Relaxed structures: Fm-3m PbS(110) on Fm-3m Rb2Se(110)

2 cells of PbS(110) on 1 of Rb2Se(110), with [001] along [1-10]; the film is strained by −4.9% and −4.9% in the plane and +4.5% along its normal. The learned potential PET-MAD placed the film on the substrate, for up to three pairs of terminations. DFT then relaxed up to 6 Å on each side of the interface, with the rest of the substrate held and the rest of the film rigid, and the same atoms of each slab alone.

The interface (22 Pb, 14 Rb, 22 S and 7 Se atoms), relaxed in r2SCAN+rVV10:
65
Lattice="5.6517 0 0 0 7.9927 0 0 0 56" pbc="T T F"
Rb 2.819 1.882 7.197
Rb 2.82 6.105 7.196
Se 5.64 7.99 7.403
Se 2.818 3.995 9.953
Rb 5.649 2.016 10.101
Rb 5.647 5.972 10.106
Se 0 0 12.882
Rb 2.826 1.998 12.882
Rb 2.826 5.994 12.882
Rb 0 1.998 15.708
Se 2.826 3.996 15.708
Rb 0 5.994 15.708
Se 0 0 18.534
Rb 2.826 1.998 18.534
Rb 2.826 5.994 18.534
Rb 0.005 2.056 21.293
Rb 0.002 5.941 21.29
Se 2.83 3.986 21.379
Se 0.01 -0.001 23.941
Rb 2.835 1.866 24.311
Rb 2.839 5.912 24.301
Pb 0.006 7.64 26.762
S 2.829 3.822 26.933
Pb 0.004 3.85 27.046
S 2.831 7.811 26.992
S 0.004 1.776 28.757
Pb 2.83 1.778 28.967
Pb 2.829 5.808 29.026
S 0.003 5.626 29.123
Pb 0.001 3.683 31.265
S 2.826 7.749 31.301
S 2.826 3.758 31.361
Pb 0.001 7.705 31.382
S 0.001 1.716 33.459
Pb 2.827 1.716 33.459
S 0.001 5.713 33.459
Pb 2.827 5.713 33.459
Pb 0.001 3.714 35.656
S 2.827 3.714 35.656
Pb 0.001 7.711 35.656
S 2.827 7.711 35.656
S 0.001 1.716 37.853
Pb 2.827 1.716 37.853
S 0.001 5.713 37.853
Pb 2.827 5.713 37.853
Pb 0.001 3.714 40.05
S 2.827 3.714 40.05
Pb 0.001 7.711 40.05
S 2.827 7.711 40.05
S 0.001 1.716 42.247
Pb 2.827 1.716 42.247
S 0.001 5.713 42.247
Pb 2.827 5.713 42.247
S 2.831 3.713 44.305
S 2.831 7.71 44.305
Pb 0.003 3.716 44.36
Pb 0.003 7.713 44.36
Pb 2.832 1.717 46.738
Pb 2.832 5.713 46.738
S 0.005 1.721 46.88
S 0.005 5.717 46.88
S 2.826 3.716 48.651
S 2.826 7.712 48.651
Pb 0.011 3.72 48.795
Pb 0.011 7.716 48.795

The strained slab of Fm-3m PbS(110) alone (22 Pb and 22 S atoms), relaxed in r2SCAN+rVV10:
44
Lattice="5.6517 0 0 0 7.9927 0 0 0 35.84" pbc="T T F"
Pb 0.004 3.711 6.979
Pb 0.004 7.707 6.979
S 2.821 3.706 7.118
S 2.821 7.702 7.118
S 0.002 1.712 8.895
S 0.002 5.708 8.895
Pb 2.828 1.708 9.032
Pb 2.828 5.704 9.032
Pb 5.644 3.707 11.412
Pb 5.644 7.704 11.412
S 2.82 3.705 11.465
S 2.82 7.701 11.465
Pb 2.825 1.707 13.525
S 5.651 1.707 13.525
Pb 2.825 5.704 13.525
S 5.651 5.704 13.525
S 2.825 3.705 15.722
Pb 5.651 3.705 15.722
S 2.825 7.702 15.722
Pb 5.651 7.702 15.722
Pb 2.825 1.707 17.92
S 5.651 1.707 17.92
Pb 2.825 5.704 17.92
S 5.651 5.704 17.92
S 2.825 3.705 20.117
Pb 5.651 3.705 20.117
S 2.825 7.702 20.117
Pb 5.651 7.702 20.117
Pb 2.825 1.707 22.314
S 5.651 1.707 22.314
Pb 2.825 5.704 22.314
S 5.651 5.704 22.314
Pb 0 3.708 24.427
S 2.828 3.705 24.372
Pb 0 7.704 24.427
S 2.828 7.701 24.372
Pb 2.829 1.708 26.805
Pb 2.829 5.704 26.805
S 0.003 1.712 26.946
S 0.003 5.708 26.946
S 2.824 3.707 28.717
S 2.824 7.703 28.717
Pb 0.008 3.711 28.861
Pb 0.008 7.707 28.861
